Relaxed point defects in Mg7Al22O40 (Cm)

Each is one defect in a periodic cell, named by the atoms that it adds and removes. Nearby atoms may have rearranged, and its site needn't be the most stable one. Unless it was free, the lattice is the bulk crystal's, which may come from another functional.

One interstitial Na atom (Al176Mg56NaO320, charge +1), relaxed in r2SCAN:
553
Lattice="-9.8203 -11.356 -0.0034 -9.8203 11.356 -0.0034 3.3578 0 -23.1524" pbc="T T T"
O -7.306 -9.791 -22.372
O -7.306 -7.243 -22.372
O -4.625 -5.678 -22.385
O -12.217 -4.403 -22.375
O -2.397 -4.404 -22.37
O -7.307 -4.112 -22.373
O -9.535 -2.839 -22.388
O 0.285 -2.839 -22.385
O -7.307 -1.564 -22.372
O -12.218 -1.274 -22.373
O -2.397 -1.274 -22.372
O -14.446 0 -22.388
O -4.625 -0.001 -22.388
O -12.218 1.274 -22.373
O -2.396 1.275 -22.372
O -7.308 1.565 -22.374
O -9.536 2.839 -22.388
O 0.285 2.839 -22.384
O -7.308 4.114 -22.374
O -12.218 4.405 -22.373
O -2.396 4.404 -22.372
O -4.625 5.679 -22.388
O -7.307 7.243 -22.372
O -7.307 9.791 -22.373
O -4.777 -8.517 -22.241
O -9.687 -5.677 -22.244
O -4.777 -2.839 -22.242
O -9.688 0 -22.244
O 0.133 0 -22.241
O -4.778 2.839 -22.245
O -9.688 5.678 -22.244
O -4.777 8.517 -22.242
Al -6.418 -8.517 -21.308
Al -8.869 -7.102 -21.318
Al -3.959 -7.092 -21.314
Al -11.329 -5.677 -21.312
Al -8.869 -4.252 -21.317
Al -3.96 -4.264 -21.314
Al -6.419 -2.838 -21.309
Al -13.78 -1.414 -21.318
Al -8.87 -1.424 -21.316
Al -3.96 -1.414 -21.316
Al 0.951 -1.426 -21.314
Al -11.33 0 -21.309
Al -1.509 0 -21.308
Al -13.78 1.414 -21.317
Al -8.871 1.425 -21.317
Al -3.961 1.414 -21.319
Al 0.952 1.425 -21.315
Al -6.421 2.839 -21.312
Al -8.871 4.253 -21.317
Al -3.961 4.265 -21.319
Al -11.33 5.678 -21.309
Al -8.87 7.103 -21.316
Al -3.96 7.093 -21.316
Al -6.419 8.517 -21.309
O -8.059 -8.517 -20.308
O -3.15 -5.677 -20.304
O -8.059 -2.839 -20.307
O -12.97 0 -20.308
O -3.149 0.001 -20.307
O -8.06 2.839 -20.308
O -3.149 5.678 -20.308
O -8.059 8.517 -20.307
O -5.508 -7.253 -20.151
O -10.418 -6.941 -20.155
O -8.23 -5.678 -20.155
O -10.419 -4.413 -20.155
O -5.508 -4.102 -20.153
O -13.141 -2.84 -20.156
O -3.321 -2.838 -20.153
O -15.329 -1.575 -20.156
O -5.508 -1.575 -20.152
O -10.419 -1.264 -20.155
O -0.598 -1.264 -20.151
O -8.232 0 -20.155
O 1.591 0 -20.152
O -10.419 1.264 -20.154
O -0.597 1.263 -20.151
O -15.329 1.576 -20.154
O -5.511 1.574 -20.159
O -13.141 2.839 -20.156
O -3.324 2.839 -20.156
O -5.511 4.105 -20.159
O -10.419 4.414 -20.154
O -8.233 5.678 -20.155
O -10.419 6.942 -20.155
O -5.508 7.253 -20.153
Mg -6.413 -5.677 -19.565
Mg -11.325 -2.838 -19.567
Mg -1.505 -2.84 -19.564
Mg -16.233 0 -19.568
Mg -6.417 0 -19.567
Mg -11.325 2.839 -19.565
Mg -1.506 2.839 -19.573
Mg -6.417 5.679 -19.567
Al -4.777 -8.517 -18.988
Al -9.688 -5.676 -18.994
Al -4.78 -2.839 -18.989
Al -9.691 0 -18.99
Al 0.132 -0.002 -18.991
Al -4.789 2.839 -18.999
Al -9.691 5.678 -18.99
Al -4.78 8.518 -18.989
Mg -8.056 -8.517 -18.405
Mg -3.149 -5.678 -18.399
Mg -8.061 -2.838 -18.402
Mg -12.97 0.001 -18.403
Mg -3.153 -0.004 -18.404
Mg -8.068 2.839 -18.403
Mg -3.153 5.682 -18.404
Mg -8.061 8.516 -18.402
O -6.241 -8.517 -17.693
O -4.055 -7.254 -17.689
O -8.964 -6.943 -17.693
O -11.154 -5.679 -17.7
O -8.967 -4.415 -17.692
O -4.057 -4.103 -17.69
O -6.244 -2.842 -17.697
O -13.877 -1.574 -17.693
O -4.058 -1.576 -17.689
O -8.969 -1.265 -17.691
O 0.853 -1.263 -17.689
O -11.153 -0.001 -17.698
O -1.333 0.002 -17.697
O -8.97 1.263 -17.692
O 0.857 1.265 -17.689
O -13.875 1.576 -17.692
O -4.065 1.572 -17.7
O -6.248 2.839 -17.706
O -4.065 4.106 -17.7
O -8.97 4.416 -17.692
O -11.153 5.679 -17.698
O -8.969 6.944 -17.691
O -4.058 7.255 -17.689
O -6.244 8.52 -17.697
O -6.408 -5.679 -17.557
O -11.321 -2.839 -17.561
O -1.5 -2.838 -17.558
O -16.228 0.001 -17.561
O -6.414 -0.003 -17.562
O -11.319 2.839 -17.56
O -1.503 2.839 -17.563
O -6.414 5.681 -17.562
Al -10.509 -7.085 -16.654
Al -0.689 1.408 -16.651
Al -3.173 2.839 -16.663
Al -5.597 -7.108 -16.64
Al -8.063 -5.676 -16.636
Al -10.513 -4.267 -16.645
Al -5.601 -4.247 -16.639
Al -12.977 -2.837 -16.633
Al -3.157 -2.841 -16.63
Al -15.421 -1.431 -16.642
Al -10.514 -1.408 -16.64
Al -5.606 -1.433 -16.641
Al -0.693 -1.411 -16.641
Al -8.069 -0.001 -16.632
Al 1.758 -0.002 -16.633
Al -15.417 1.43 -16.644
Al -10.514 1.407 -16.639
Al -5.614 1.43 -16.647
Al -12.971 2.839 -16.631
Al -5.614 4.249 -16.647
Al -10.514 4.271 -16.639
Al -8.07 5.679 -16.632
Al -10.514 7.087 -16.64
Al -5.606 7.111 -16.641
O -9.699 -5.682 -15.558
O -12.115 -4.18 -15.557
O -14.608 -2.838 -15.555
O -4.788 -2.84 -15.552
O -12.114 -1.503 -15.551
O -2.295 -1.498 -15.553
O -7.205 -1.339 -15.552
O -9.699 -0.002 -15.554
O 0.121 0.004 -15.555
O -7.207 1.338 -15.554
O -12.113 1.5 -15.552
O -2.312 1.509 -15.558
O -14.606 2.839 -15.554
O -4.796 2.839 -15.565
O -12.113 4.178 -15.552
O -2.312 4.17 -15.558
O -7.208 4.34 -15.554
O -9.699 5.681 -15.554
O -7.205 7.017 -15.552
O -7.202 -10.018 -15.548
O -9.782 -8.517 -15.508
O -7.202 -7.015 -15.548
O -4.864 -5.678 -15.502
O -7.205 -4.345 -15.547
O -2.294 -4.174 -15.548
O -9.775 -2.844 -15.504
O -14.684 0 -15.505
O -4.872 0 -15.508
O -9.777 2.839 -15.505
O -4.872 5.678 -15.508
O -9.775 8.522 -15.503
O -7.205 10.023 -15.547
Al -8.017 -8.517 -14.869
Al -8.026 -2.838 -14.853
Al -12.932 0 -14.852
Al -3.132 -0.011 -14.866
Al -8.032 2.839 -14.856
Al -3.132 5.689 -14.866
Al -8.026 8.516 -14.853
Al -3.112 -5.677 -14.849
Al -1.532 2.839 -14.297
Al -6.33 -5.674 -14.216
Al -11.245 -2.835 -14.212
Al -1.425 -2.842 -14.208
Al -16.15 -0.004 -14.22
Al -6.343 -0.006 -14.21
Al -11.237 2.839 -14.206
Al -6.343 5.685 -14.21
Al -9.773 -5.668 -13.717
Al -14.681 -2.837 -13.701
Al -4.861 -2.841 -13.698
Al -9.772 -0.002 -13.7
Al 0.047 -0.01 -13.714
Al -14.659 2.839 -13.706
Al -4.902 2.839 -13.719
Al -9.772 5.681 -13.7
O -10.743 -7.1 -13.313
O -5.776 -7.097 -13.266
O -10.714 -4.267 -13.272
O -5.799 -4.257 -13.265
O -15.619 -1.42 -13.268
O -10.705 -1.419 -13.266
O -5.798 -1.426 -13.268
O -0.894 -1.41 -13.268
O -15.596 1.419 -13.269
O -10.703 1.415 -13.266
O -5.804 1.417 -13.269
O -0.923 1.423 -13.309
O -10.703 4.264 -13.266
O -5.804 4.262 -13.269
O -10.705 7.097 -13.266
O -5.798 7.105 -13.268
O -8.009 -5.695 -13.219
O -12.917 -2.841 -13.233
O -3.097 -2.836 -13.23
O -8.011 -0.004 -13.233
O 1.811 0.017 -13.216
O -12.908 2.839 -13.229
O -3.139 2.839 -13.238
O -8.011 5.682 -13.233
O -7.939 -8.517 -13.135
O -3.071 -5.677 -13.132
O -7.986 -2.843 -13.136
O -12.891 -0.001 -13.135
O -3.092 -0.006 -13.147
O -7.985 2.839 -13.139
O -3.092 5.684 -13.147
O -7.985 8.521 -13.135
Na -9.774 -8.517 -12.071
Al -2.498 1.389 -12.058
Al -2.498 4.289 -12.058
Al -7.215 -9.958 -12.022
Al -7.215 -7.076 -12.022
Al -12.221 -4.258 -12.043
Al -2.398 -4.264 -12.039
Al -7.306 -4.242 -12.041
Al -12.218 -1.413 -12.043
Al -7.313 -1.423 -12.042
Al -2.401 -1.42 -12.04
Al -12.211 1.411 -12.041
Al -7.322 1.423 -12.044
Al -12.211 4.268 -12.041
Al -7.322 4.255 -12.044
Al -7.313 7.102 -12.042
Al -7.306 9.92 -12.041
O -11.492 -5.698 -10.971
O -6.613 -5.661 -11.006
O -11.544 -2.844 -11.023
O -6.586 -2.835 -10.952
O -1.723 -2.833 -11.02
O -16.433 -0.017 -11.009
O -11.495 -0.004 -10.951
O -6.641 0.001 -11.023
O -1.672 0.021 -10.968
O -11.547 2.839 -11.02
O -6.599 2.839 -10.956
O -1.785 2.839 -11.024
O -11.495 5.683 -10.951
O -6.641 5.677 -11.023
O -6.586 8.514 -10.952
O -8.781 -9.934 -10.899
O -6.55 -8.517 -10.938
O -8.781 -7.1 -10.9
O -13.746 -4.274 -10.945
O -3.926 -4.265 -10.939
O -8.832 -4.247 -10.94
O -13.746 -1.412 -10.942
O -8.841 -1.433 -10.943
O -3.926 -1.403 -10.942
O -13.744 1.402 -10.941
O -8.846 1.431 -10.943
O -3.962 1.403 -10.932
O -8.846 4.247 -10.943
O -13.744 4.276 -10.941
O -3.961 4.276 -10.933
O -8.841 7.111 -10.943
O -8.832 9.925 -10.94
Al -9.722 -5.661 -10.386
Al -14.635 -2.842 -10.401
Al -4.815 -2.836 -10.398
Al -9.727 -0.002 -10.398
Al 0.098 -0.017 -10.383
Al -14.595 2.839 -10.38
Al -4.846 2.839 -10.389
Al -9.727 5.68 -10.398
Al -13.234 -5.673 -9.873
Al -8.311 -2.832 -9.878
Al -13.214 -0.005 -9.882
Al -3.414 -0.005 -9.869
Al -8.32 2.839 -9.883
Al -13.214 5.684 -9.882
Al -8.311 8.511 -9.878
Al -8.203 -8.517 -9.8
Al -11.555 -2.839 -9.265
Al -1.735 -2.839 -9.261
Al -6.651 0.001 -9.265
Al -11.549 2.839 -9.261
Al -6.651 5.678 -9.265
Al -6.626 -5.662 -9.245
Al -16.446 -0.015 -9.248
Al -1.744 2.839 -9.244
O -9.776 -8.517 -8.656
O -12.421 -4.324 -8.667
O -2.599 -4.317 -8.658
O -7.512 -4.196 -8.657
O -7.513 -1.481 -8.662
O -12.42 -1.36 -8.661
O -2.601 -1.353 -8.664
O -12.419 1.359 -8.661
O -2.604 1.357 -8.663
O -7.513 1.481 -8.663
O -7.513 4.197 -8.663
O -12.419 4.32 -8.661
O -2.604 4.321 -8.663
O -7.513 7.16 -8.662
O -7.512 9.875 -8.657
O -7.484 -9.876 -8.64
O -7.484 -7.157 -8.64
O -9.756 -5.682 -8.614
O -4.871 -5.676 -8.637
O -14.669 -2.841 -8.62
O -9.791 -2.843 -8.645
O -4.849 -2.837 -8.617
O -14.691 -0.001 -8.64
O -9.76 -0.002 -8.618
O -4.885 0 -8.64
O 0.064 0.005 -8.61
O -14.664 2.839 -8.606
O -9.79 2.839 -8.643
O -4.853 2.839 -8.613
O -9.76 5.68 -8.618
O -4.885 5.679 -8.64
O -9.791 8.522 -8.645
Al -9.023 -9.962 -7.481
Mg -6.54 -8.517 -7.488
Al -9.023 -7.071 -7.481
Mg -11.468 -5.677 -7.524
Al -9.024 -4.277 -7.487
Al -13.937 -4.235 -7.493
Al -4.111 -4.233 -7.489
Mg -6.556 -2.836 -7.524
Al -13.931 -1.444 -7.492
Al -9.025 -1.395 -7.493
Al -4.116 -1.443 -7.49
Mg -11.464 -0.001 -7.526
Mg -1.648 0 -7.521
Al -13.924 1.441 -7.485
Al -9.025 1.396 -7.494
Al -4.121 1.442 -7.488
Mg -6.561 2.839 -7.524
Al -13.924 4.237 -7.485
Al -4.121 4.237 -7.488
Al -9.025 4.282 -7.494
Mg -11.464 5.68 -7.526
Al -9.025 7.074 -7.493
Mg -6.556 8.514 -7.524
Al -9.023 9.955 -7.487
O -8.277 -8.517 -6.454
O -13.189 -5.679 -6.46
O -8.277 -2.839 -6.456
O -13.183 -0.003 -6.456
O -3.368 0.002 -6.457
O -8.279 2.839 -6.457
O -13.183 5.681 -6.456
O -8.277 8.517 -6.456
O -5.573 -7.214 -6.387
O -10.496 -6.979 -6.403
O -8.329 -5.677 -6.438
O -10.495 -4.38 -6.401
O -5.583 -4.137 -6.401
O -13.239 -2.842 -6.443
O -3.418 -2.836 -6.44
O -15.403 -1.54 -6.405
O -5.584 -1.539 -6.399
O -10.493 -1.301 -6.402
O -0.674 -1.298 -6.398
O -18.149 0 -6.441
O -8.33 -0.001 -6.442
O -10.493 1.298 -6.402
O -0.676 1.302 -6.399
O -15.393 1.536 -6.391
O -5.587 1.54 -6.399
O -13.232 2.839 -6.435
O -3.42 2.839 -6.443
O -5.587 4.138 -6.399
O -10.493 4.38 -6.402
O -8.33 5.679 -6.442
O -10.493 6.979 -6.402
O -5.584 7.217 -6.399
Mg -11.423 -8.517 -5.73
Mg -6.506 -5.675 -5.728
Mg -11.418 -2.839 -5.734
Mg -16.326 -0.003 -5.731
Mg -6.511 0 -5.733
Mg -11.411 2.839 -5.732
Mg -6.511 5.679 -5.733
Mg -11.418 8.517 -5.734
Al -9.836 -5.677 -5.227
Al -14.744 -2.839 -5.232
Al -4.924 -2.838 -5.229
Al -9.833 0 -5.231
Al -0.016 -0.001 -5.224
Al -14.733 2.839 -5.222
Al -4.926 2.839 -5.229
Al -9.833 5.679 -5.231
Al -8.242 -8.517 -4.637
Al -13.155 -5.677 -4.646
Al -8.243 -2.838 -4.642
Al -13.152 0 -4.643
Al -3.335 0 -4.642
Al -8.244 2.839 -4.644
Al -13.152 5.679 -4.643
Al -8.243 8.517 -4.642
O -9.096 -9.991 -4.07
O -9.096 -7.043 -4.07
O -9.096 -4.313 -4.07
O -14.006 -4.203 -4.072
O -4.186 -4.203 -4.069
O -16.323 -2.838 -4.05
O -14.006 -1.474 -4.072
O -4.185 -1.474 -4.069
O -9.095 -1.365 -4.07
O -9.095 1.365 -4.07
O -14.002 1.473 -4.065
O -4.185 1.475 -4.07
O -14.002 4.205 -4.065
O -4.185 4.204 -4.07
O -9.095 4.313 -4.071
O -9.095 7.043 -4.07
O -9.096 9.991 -4.07
O -11.415 -5.678 -4.049
O -6.503 -2.839 -4.047
O -11.412 0 -4.047
O -1.594 0.001 -4.046
O -16.322 2.839 -4.047
O -6.504 2.839 -4.047
O -11.412 5.679 -4.047
O -11.346 -8.517 -3.822
O -6.436 -5.678 -3.819
O -11.346 -2.839 -3.824
O -16.256 0.001 -3.822
O -6.436 0 -3.822
O -11.346 2.839 -3.822
O -6.436 5.678 -3.822
O -11.346 8.517 -3.824
Al -10.634 -9.909 -2.824
Al -10.634 -7.124 -2.824
Al -5.723 -7.069 -2.82
Mg -8.147 -5.677 -2.838
Al -5.723 -4.285 -2.823
Al -10.634 -4.23 -2.825
Mg -13.057 -2.838 -2.841
Mg -3.237 -2.839 -2.838
Al -15.544 -1.392 -2.826
Al -10.634 -1.446 -2.826
Al -5.724 -1.392 -2.825
Mg -17.968 0 -2.842
Mg -8.147 0 -2.84
Al -15.543 1.392 -2.824
Al -10.633 1.447 -2.826
Al -5.724 1.393 -2.825
Mg -13.056 2.839 -2.837
Mg -3.238 2.839 -2.838
Al -10.633 4.232 -2.826
Al -5.724 4.286 -2.825
Mg -8.147 5.678 -2.84
Al -10.634 7.124 -2.826
Al -5.724 7.071 -2.825
Al -10.634 9.909 -2.825
O -9.894 -5.677 -1.941
O -14.803 -2.839 -1.944
O -4.983 -2.838 -1.94
O -9.892 0 -1.942
O -0.073 0 -1.938
O -14.803 2.839 -1.94
O -4.983 2.839 -1.941
O -9.892 5.678 -1.942
O -9.915 -8.517 -1.712
O -5.006 -5.677 -1.709
O -9.916 -2.838 -1.713
O -14.826 -0.001 -1.712
O -5.005 0.001 -1.712
O -9.915 2.839 -1.712
O -5.005 5.678 -1.712
O -9.916 8.517 -1.713
O -12.085 -7.215 -1.642
O -7.175 -6.979 -1.64
O -7.174 -4.376 -1.64
O -12.084 -4.14 -1.643
O -12.084 -1.537 -1.643
O -2.264 -1.537 -1.64
O -16.995 -1.302 -1.644
O -7.174 -1.302 -1.642
O -16.995 1.302 -1.643
O -7.174 1.302 -1.642
O -12.083 1.537 -1.642
O -2.264 1.538 -1.639
O -12.083 4.142 -1.642
O -7.174 4.377 -1.642
O -7.174 6.98 -1.642
O -12.084 7.215 -1.643
Mg -13.022 -5.677 -1.051
Mg -8.112 2.839 -1.052
Mg -8.112 -8.517 -1.047
Mg -8.112 -2.838 -1.049
Mg -13.022 0.001 -1.05
Mg -3.202 0 -1.048
Mg -13.022 5.678 -1.05
Mg -8.112 8.517 -1.049
Al -11.408 -8.517 -0.508
Al -6.499 -5.677 -0.505
Al -11.408 -2.838 -0.508
Al -16.319 0 -0.508
Al -6.498 0 -0.508
Al -11.409 2.839 -0.508
Al -6.498 5.679 -0.508
Al -11.409 8.516 -0.509
Mg -9.795 -5.677 -0.006
Mg -14.705 -2.838 -0.008
Mg -4.885 -2.84 -0.005
Mg -19.615 0 -0.009
Mg -9.795 0.001 -0.007
Mg -14.706 2.839 -0.005
Mg -4.885 2.839 -0.006
Mg -9.795 5.678 -0.007

One interstitial Cl atom (Al66ClMg21O120, charge -1), loosely relaxed in r2SCAN:
208
Lattice="9.8203 0 0.0034 4.9101 8.517 0.0017 -3.3578 0 23.1524" pbc="T T T"
Mg 0.027 0.028 0.022
Mg 4.92 2.849 0.02
Mg 9.836 5.709 0.026
O 11.662 5.702 0.746
O 1.838 0.015 0.789
O 4.057 1.287 0.805
O 8.949 1.597 0.752
O 6.732 2.862 0.769
O 8.953 4.137 0.769
O 4.066 4.43 0.764
O 4.067 6.972 0.774
O 8.964 7.269 0.807
O 6.588 0.025 0.91
O 1.679 2.867 0.887
O 6.592 5.703 0.928
Al 7.406 1.441 1.849
Al 9.842 2.865 1.818
Al 2.496 4.285 1.822
Al 12.325 7.113 1.839
Al 4.949 0.015 1.889
Al 2.491 1.435 1.866
Al 7.402 4.273 1.859
Al 4.954 5.696 1.857
Al 7.413 7.128 1.892
O 8.207 2.858 2.844
O 3.315 5.687 2.82
O 3.311 0.025 2.913
O 0.89 1.61 2.909
O 8.075 0.022 2.977
O 5.876 1.269 3.009
O 3.12 2.88 2.97
O 10.742 4.147 2.955
O 5.854 4.423 3.008
O 8.052 5.69 3
O 5.858 6.949 3.018
O 10.794 7.25 2.963
Mg 0.073 0.026 3.609
Mg 4.945 2.833 3.592
Mg 9.862 5.715 3.619
Al 1.584 2.876 4.104
Al 6.612 5.687 4.195
Al 11.543 8.486 4.172
Mg 3.384 5.618 4.722
Mg 8.158 2.802 4.771
Mg 3.341 0.084 4.934
O 2.182 1.616 5.215
O 2.395 4.094 5.42
O 12.318 7.178 5.366
O 10.144 8.366 5.389
O 7.302 1.215 5.5
O 9.961 2.865 5.455
O 7.351 4.424 5.455
O 5.17 5.64 5.475
O 7.346 6.937 5.478
O 5.001 2.807 5.594
O 9.903 5.633 5.593
O 4.972 8.476 5.588
Al 3.255 2.764 6.373
Al 0.848 1.402 6.483
Al 5.828 4.225 6.515
Al 10.678 4.207 6.513
Al 8.258 5.677 6.543
Al 10.792 7.003 6.466
Al 13.176 8.441 6.491
Al 5.654 1.254 6.575
Al 5.817 7.07 6.555
O 3.697 1.107 6.842
O 11.709 8.228 7.523
O 9.099 1.31 7.614
O 1.67 2.803 7.559
O 4.185 4.051 7.616
O 9.125 4.339 7.63
O 11.472 5.584 7.637
O 6.631 5.672 7.615
O 9.165 6.959 7.628
O 4.234 7.089 7.593
O 6.615 2.962 7.682
O 6.486 8.483 7.676
Al 3.552 0.07 8.273
Al 8.322 2.84 8.3
Al 3.383 5.63 8.285
O 5.19 1.11 8.423
Al 5.116 2.919 8.926
Al 9.985 5.695 8.932
Al 5.09 8.514 8.936
Al 11.42 8.501 9.284
Al 1.615 2.844 9.41
Al 6.549 5.718 9.45
O 8.317 0.003 9.918
O 0.731 1.42 9.912
O 3.388 2.816 9.938
O 5.561 4.34 9.917
O 10.544 4.278 9.898
O 5.599 7.103 9.923
O 10.504 7.128 9.907
O 8.421 2.847 10.036
O 3.378 5.68 10.015
O 8.303 5.689 9.955
O 3.427 0.06 10.057
Cl 6.076 1.738 10.586
Al -0.739 1.41 11.14
Al 4.019 4.309 11.128
Al 9.018 4.272 11.12
Al 4.067 7.109 11.094
Al 8.991 7.126 11.122
Al 3.858 1.441 11.229
O 4.81 8.485 12.149
O 4.572 2.899 12.243
O 7.455 4.226 12.237
O 2.486 4.325 12.239
O 4.769 5.687 12.232
O 9.656 5.696 12.166
O 2.54 7.107 12.231
O 7.449 7.102 12.244
O 4.733 0.007 12.305
O 2.43 1.394 12.313
O -0.095 2.871 12.251
O 7.646 1.363 12.421
Al 6.559 0.004 12.791
Al 1.639 2.893 12.814
Al 6.55 5.67 12.759
Al 8.041 2.867 13.332
Al 3.06 5.71 13.292
Al 7.952 8.49 13.331
Al -0.195 0.026 13.901
Al 9.636 5.703 13.917
Al 4.71 2.868 13.974
O 6.497 2.856 14.549
O 8.779 4.22 14.538
O 3.847 4.354 14.548
O 1.574 5.709 14.547
O 3.851 7.065 14.525
O 8.76 7.166 14.549
O 1.575 0.006 14.565
O 6.516 0.018 14.579
O 3.847 1.382 14.556
O -1.002 1.5 14.602
O 1.611 2.874 14.592
O 6.514 5.688 14.555
Mg 4.809 0.021 15.663
Al 7.266 1.414 15.693
Al 2.339 1.464 15.699
Mg -0.09 2.87 15.69
Al 2.342 4.266 15.698
Al 7.244 4.303 15.685
Mg 4.808 5.711 15.652
Al 2.338 7.146 15.688
Al 7.244 7.091 15.694
O 3.086 0.017 16.737
O 7.996 2.872 16.739
O 3.087 5.708 16.732
O 7.936 5.695 16.747
O -1.879 0.017 16.755
O 5.788 1.324 16.783
O 0.882 1.566 16.804
O 3.037 2.867 16.756
O 0.877 4.17 16.798
O 5.774 4.403 16.778
O 5.777 6.997 16.787
O 10.69 7.242 16.79
Mg -0.055 0.025 17.439
Mg 4.86 2.861 17.442
Mg 9.758 5.707 17.441
Al 6.443 0.024 17.953
Al 1.539 2.865 17.959
Al 6.435 5.698 17.951
Al 3.12 0.023 18.542
Al 8.031 2.866 18.543
Al 3.119 5.705 18.539
O 4.863 0.026 19.13
O 7.181 1.392 19.114
O 2.271 1.497 19.118
O -0.049 2.864 19.134
O 2.271 4.229 19.113
O 7.176 4.339 19.111
O 4.859 5.703 19.132
O 7.177 7.066 19.112
O 2.27 7.177 19.113
O 4.927 2.865 19.346
O 9.839 5.705 19.347
O 0.018 0.023 19.352
Mg -1.692 0.024 20.34
Al 5.639 1.473 20.35
Mg 3.215 2.865 20.333
Al 0.732 4.312 20.347
Mg 8.128 5.705 20.336
Al 0.732 1.413 20.356
Al 5.637 4.256 20.351
Al 5.639 7.15 20.357
Al 10.553 7.096 20.351
O 6.381 0.027 21.236
O 1.47 2.862 21.233
O 6.38 5.702 21.236
O 6.355 2.866 21.448
O 1.454 5.704 21.446
O 1.449 0.021 21.462
O -0.718 1.321 21.532
O 4.182 1.562 21.512
O 4.182 4.168 21.517
O 9.102 4.401 21.514
O 9.103 7.007 21.518
O 4.189 7.237 21.533
Mg 3.256 0.024 22.122
Mg 8.161 2.866 22.108
Mg 3.25 5.701 22.135
Al -0.043 0.018 22.682
Al 4.851 2.864 22.657
Al 9.782 5.703 22.658
